Relaxed structures from a DFT study of BOC(CH3)(CHC(CH3)(O)) adsorbed on Ru(10-11)

They can include metastable forms and reference structures, such as a clean host or a free molecule. Learned potentials proposed many of the starting structures, and made any amorphous part.

A slab (BC5H7O2Ru56), relaxed in rev-vdW-DF2 with the first 28 atoms held:
71
Lattice="9.7555 0 0 -4.8777 9.4871 0 0 0 22.5" pbc="T T F"
Ru 3.493 0 6
Ru 8.371 1.355 6
Ru 3.493 2.711 6
Ru -1.385 4.066 6
Ru 3.493 5.421 6
Ru -1.385 6.777 6
Ru 3.493 8.132 6
Ru 0.866 0 6.343
Ru 5.743 1.355 6.343
Ru 0.866 2.711 6.343
Ru 5.744 4.066 6.343
Ru 0.866 5.421 6.343
Ru 5.744 6.777 6.343
Ru 0.866 8.132 6.343
Ru 7.241 0 8.058
Ru 2.363 1.355 8.058
Ru 7.241 2.711 8.058
Ru 2.363 4.066 8.058
Ru -2.515 5.421 8.058
Ru 2.363 6.777 8.058
Ru -2.515 8.132 8.058
Ru 4.614 0 8.401
Ru -0.264 1.355 8.401
Ru 4.614 2.711 8.401
Ru -0.264 4.066 8.401
Ru 4.614 5.421 8.401
Ru -0.264 6.777 8.401
Ru 4.614 8.132 8.401
Ru 1.233 0.012 10.126
Ru 1.217 2.723 10.145
Ru 6.108 4.067 10.13
Ru 1.216 5.439 10.132
Ru 1.225 8.133 10.133
Ru 6.094 1.349 10.156
Ru 6.112 6.788 10.167
Ru 3.466 1.365 10.493
Ru 8.347 2.703 10.481
Ru 3.479 4.077 10.486
Ru -1.405 5.426 10.477
Ru 3.504 6.787 10.485
Ru -1.418 8.143 10.478
Ru 3.512 9.465 10.512
Ru 5.013 0.013 12.138
Ru 0.161 1.383 12.137
Ru 5.013 2.704 12.136
Ru 0.109 4.08 12.135
Ru 0.138 6.771 12.129
Ru 5.019 5.395 12.159
Ru 5.043 8.13 12.254
Ru 7.232 1.361 12.417
Ru 2.34 2.757 12.411
Ru 7.214 4.046 12.415
Ru 2.333 5.392 12.449
Ru 2.32 8.165 12.429
Ru 2.387 0.098 12.513
Ru -2.446 6.721 12.557
B 3.721 6.769 13.419
O -1.797 9.021 14.281
C 5.24 7.859 14.432
C -3.243 7.108 14.583
C -1.943 7.704 14.556
O 4.136 6.94 14.723
H 0.163 7.326 14.868
H 8.952 0.081 15.05
H 6.425 6.151 15.11
H 0.964 0.338 15.155
C -0.807 7.11 15.348
C 5.037 9.094 15.289
H -0.916 6.024 15.461
H -0.792 7.577 16.349
H 5.015 8.778 16.348

A slab (BC5H7O2Ru56), relaxed in rev-vdW-DF2 with the first 28 atoms held:
71
Lattice="9.7555 0 0 -4.8777 9.4871 0 0 0 22.5" pbc="T T F"
Ru 3.493 0 6
Ru 8.371 1.355 6
Ru 3.493 2.711 6
Ru -1.385 4.066 6
Ru 3.493 5.421 6
Ru -1.385 6.777 6
Ru 3.493 8.132 6
Ru 0.866 0 6.343
Ru 5.743 1.355 6.343
Ru 0.866 2.711 6.343
Ru 5.744 4.066 6.343
Ru 0.866 5.421 6.343
Ru 5.744 6.777 6.343
Ru 0.866 8.132 6.343
Ru 7.241 0 8.058
Ru 2.363 1.355 8.058
Ru 7.241 2.711 8.058
Ru 2.363 4.066 8.058
Ru -2.515 5.421 8.058
Ru 2.363 6.777 8.058
Ru -2.515 8.132 8.058
Ru 4.614 0 8.401
Ru -0.264 1.355 8.401
Ru 4.614 2.711 8.401
Ru -0.264 4.066 8.401
Ru 4.614 5.421 8.401
Ru -0.264 6.777 8.401
Ru 4.614 8.132 8.401
Ru 1.222 0.012 10.132
Ru 1.211 2.716 10.128
Ru 6.11 4.07 10.135
Ru 1.218 5.437 10.128
Ru 1.209 8.135 10.136
Ru 6.094 1.352 10.176
Ru 6.099 6.779 10.17
Ru 3.493 1.38 10.49
Ru 8.343 2.705 10.477
Ru 3.501 4.084 10.486
Ru -1.414 5.425 10.479
Ru 3.489 6.782 10.491
Ru -1.417 8.127 10.489
Ru 3.465 9.486 10.508
Ru 0.13 1.37 12.139
Ru 0.122 4.074 12.125
Ru 0.137 6.778 12.139
Ru 0.124 9.452 12.148
Ru 4.957 2.698 12.2
Ru 5.044 5.432 12.236
Ru 5.015 8.152 12.182
Ru 2.33 0.022 12.413
Ru 2.294 2.717 12.389
Ru 7.31 4.024 12.429
Ru 2.301 5.409 12.415
Ru -2.468 6.82 12.444
Ru 7.252 1.359 12.489
Ru 2.341 8.153 12.478
B 3.755 6.769 13.447
O 6.901 2.824 14.135
C 5.52 2.784 14.296
C 4.745 4.015 14.278
C 5.177 5.408 14.374
H 3.697 3.871 14.571
O 4.097 6.309 14.726
H -2.942 6.786 14.767
H 5.483 0.719 14.934
H -2.539 5.048 15.057
C 6.424 5.803 15.123
H 3.96 1.605 15.226
C 5.056 1.689 15.229
H 6.165 5.959 16.186
H 5.394 1.92 16.255

A slab (BC5H7O2Ru56), relaxed in rev-vdW-DF2 with the first 28 atoms held:
71
Lattice="9.7555 0 0 -4.8777 9.4871 0 0 0 22.5" pbc="T T F"
Ru 3.493 0 6
Ru 8.371 1.355 6
Ru 3.493 2.711 6
Ru -1.385 4.066 6
Ru 3.493 5.421 6
Ru -1.385 6.777 6
Ru 3.493 8.132 6
Ru 0.866 0 6.343
Ru 5.743 1.355 6.343
Ru 0.866 2.711 6.343
Ru 5.744 4.066 6.343
Ru 0.866 5.421 6.343
Ru 5.744 6.777 6.343
Ru 0.866 8.132 6.343
Ru 7.241 0 8.058
Ru 2.363 1.355 8.058
Ru 7.241 2.711 8.058
Ru 2.363 4.066 8.058
Ru -2.515 5.421 8.058
Ru 2.363 6.777 8.058
Ru -2.515 8.132 8.058
Ru 4.614 0 8.401
Ru -0.264 1.355 8.401
Ru 4.614 2.711 8.401
Ru -0.264 4.066 8.401
Ru 4.614 5.421 8.401
Ru -0.264 6.777 8.401
Ru 4.614 8.132 8.401
Ru 1.21 -0.001 10.146
Ru 6.09 1.37 10.148
Ru 1.234 2.71 10.147
Ru 6.093 4.077 10.119
Ru 6.089 6.771 10.125
Ru 1.222 8.144 10.136
Ru 1.234 5.433 10.167
Ru 8.341 0.01 10.483
Ru 3.466 1.343 10.492
Ru -1.385 2.738 10.498
Ru 3.467 4.056 10.467
Ru -1.354 5.417 10.507
Ru 3.461 6.795 10.463
Ru -1.388 8.113 10.51
Ru 5.001 0.04 12.146
Ru 0.112 1.319 12.128
Ru 4.99 2.718 12.13
Ru 5 5.413 12.126
Ru 4.99 8.125 12.133
Ru 0.157 4.05 12.219
Ru 0.117 6.8 12.246
Ru 7.208 1.381 12.416
Ru 7.191 4.041 12.447
Ru -2.588 6.804 12.425
Ru 2.37 8.195 12.415
Ru -2.55 9.47 12.417
Ru 2.34 2.704 12.461
Ru 2.441 5.505 12.508
B -1.184 5.415 13.434
O 1.178 3.547 14.059
C 0.309 6.541 14.41
C 2.019 4.538 14.506
C 1.651 5.917 14.544
O -0.78 5.629 14.739
H 3.577 3.12 15.008
H -0.819 8.288 15.007
H 0.948 8.522 15.041
H 2.374 6.534 15.092
C 0.139 7.8 15.234
C 3.123 4.04 15.405
H 3.911 4.796 15.517
H 0.15 7.529 16.306
H 2.698 3.817 16.4

A slab (BC5H7O2Ru56), relaxed in rev-vdW-DF2 with the first 28 atoms held:
71
Lattice="9.7555 0 0 -4.8777 9.4871 0 0 0 22.5" pbc="T T F"
Ru 3.493 0 6
Ru 8.371 1.355 6
Ru 3.493 2.711 6
Ru -1.385 4.066 6
Ru 3.493 5.421 6
Ru -1.385 6.777 6
Ru 3.493 8.132 6
Ru 0.866 0 6.343
Ru 5.743 1.355 6.343
Ru 0.866 2.711 6.343
Ru 5.744 4.066 6.343
Ru 0.866 5.421 6.343
Ru 5.744 6.777 6.343
Ru 0.866 8.132 6.343
Ru 7.241 0 8.058
Ru 2.363 1.355 8.058
Ru 7.241 2.711 8.058
Ru 2.363 4.066 8.058
Ru -2.515 5.421 8.058
Ru 2.363 6.777 8.058
Ru -2.515 8.132 8.058
Ru 4.614 0 8.401
Ru -0.264 1.355 8.401
Ru 4.614 2.711 8.401
Ru -0.264 4.066 8.401
Ru 4.614 5.421 8.401
Ru -0.264 6.777 8.401
Ru 4.614 8.132 8.401
Ru 1.219 0.004 10.137
Ru 1.215 2.707 10.139
Ru 6.104 4.082 10.133
Ru 1.216 5.426 10.15
Ru 1.24 8.133 10.121
Ru 6.092 1.363 10.163
Ru 6.108 6.794 10.18
Ru 3.471 1.36 10.492
Ru 8.34 2.722 10.476
Ru 3.476 4.049 10.498
Ru -1.406 5.428 10.477
Ru 3.501 6.784 10.496
Ru -1.397 8.139 10.461
Ru 3.505 9.479 10.492
Ru 0.112 1.396 12.14
Ru 0.103 4.081 12.142
Ru 5 5.397 12.141
Ru 0.139 6.77 12.121
Ru 5.032 0.007 12.161
Ru 5.013 2.683 12.222
Ru 4.969 8.115 12.209
Ru 7.25 1.355 12.428
Ru 2.332 2.772 12.441
Ru 7.206 4.04 12.421
Ru 2.331 5.423 12.415
Ru 2.311 8.133 12.407
Ru 2.358 0.021 12.481
Ru -2.487 6.778 12.515
B 3.774 1.351 13.483
O 5.124 7.654 14.174
C -2.297 8.258 14.427
C -3.371 7.247 14.459
C 2.337 0.205 14.604
H -1.299 7.918 14.727
O 3.519 0.999 14.818
H 1.008 1.794 15.154
H 5.807 5.301 15.187
H 0.277 0.16 15.261
C 1.193 0.741 15.416
C 6.475 6.128 15.47
H -2.253 5.748 15.556
H 1.471 0.703 16.485
H 6.159 6.507 16.459

A slab (BC5H7O2Ru56), relaxed in rev-vdW-DF2 with the first 28 atoms held:
71
Lattice="9.7555 0 0 -4.8777 9.4871 0 0 0 22.5" pbc="T T F"
Ru 3.493 0 6
Ru 8.371 1.355 6
Ru 3.493 2.711 6
Ru -1.385 4.066 6
Ru 3.493 5.421 6
Ru -1.385 6.777 6
Ru 3.493 8.132 6
Ru 0.866 0 6.343
Ru 5.743 1.355 6.343
Ru 0.866 2.711 6.343
Ru 5.744 4.066 6.343
Ru 0.866 5.421 6.343
Ru 5.744 6.777 6.343
Ru 0.866 8.132 6.343
Ru 7.241 0 8.058
Ru 2.363 1.355 8.058
Ru 7.241 2.711 8.058
Ru 2.363 4.066 8.058
Ru -2.515 5.421 8.058
Ru 2.363 6.777 8.058
Ru -2.515 8.132 8.058
Ru 4.614 0 8.401
Ru -0.264 1.355 8.401
Ru 4.614 2.711 8.401
Ru -0.264 4.066 8.401
Ru 4.614 5.421 8.401
Ru -0.264 6.777 8.401
Ru 4.614 8.132 8.401
Ru 1.246 0.009 10.13
Ru 6.102 1.364 10.147
Ru 6.101 4.068 10.129
Ru 1.223 5.434 10.137
Ru 1.207 8.141 10.137
Ru 1.218 2.713 10.151
Ru 6.103 6.788 10.166
Ru 8.375 0.006 10.483
Ru 3.484 1.368 10.492
Ru 8.345 2.705 10.48
Ru 3.482 4.086 10.503
Ru -1.394 5.443 10.489
Ru 3.476 6.787 10.471
Ru -1.399 8.131 10.49
Ru 0.164 1.349 12.142
Ru 0.102 4.042 12.134
Ru 4.996 0.03 12.159
Ru 4.997 2.73 12.15
Ru 5 5.455 12.206
Ru 0.145 6.776 12.239
Ru 5.029 8.126 12.197
Ru 7.233 1.402 12.412
Ru 2.333 2.72 12.425
Ru 7.201 4.07 12.41
Ru 2.347 5.354 12.425
Ru -2.529 6.75 12.446
Ru 2.383 8.21 12.441
Ru 2.359 0.01 12.523
B 3.676 6.805 13.473
O -0.827 8.996 13.955
C -0.626 7.652 14.203
C 0.697 7.083 14.372
H -2.773 7.022 14.458
C 1.998 7.801 14.483
O 3.084 6.824 14.745
H 0.69 6.103 14.869
C -1.763 7.017 14.971
H 6.175 0.183 15.297
H -1.532 5.992 15.279
H 3.072 9.44 15.389
C 2.098 8.938 15.472
H -1.967 7.641 15.861
H 1.998 8.543 16.5
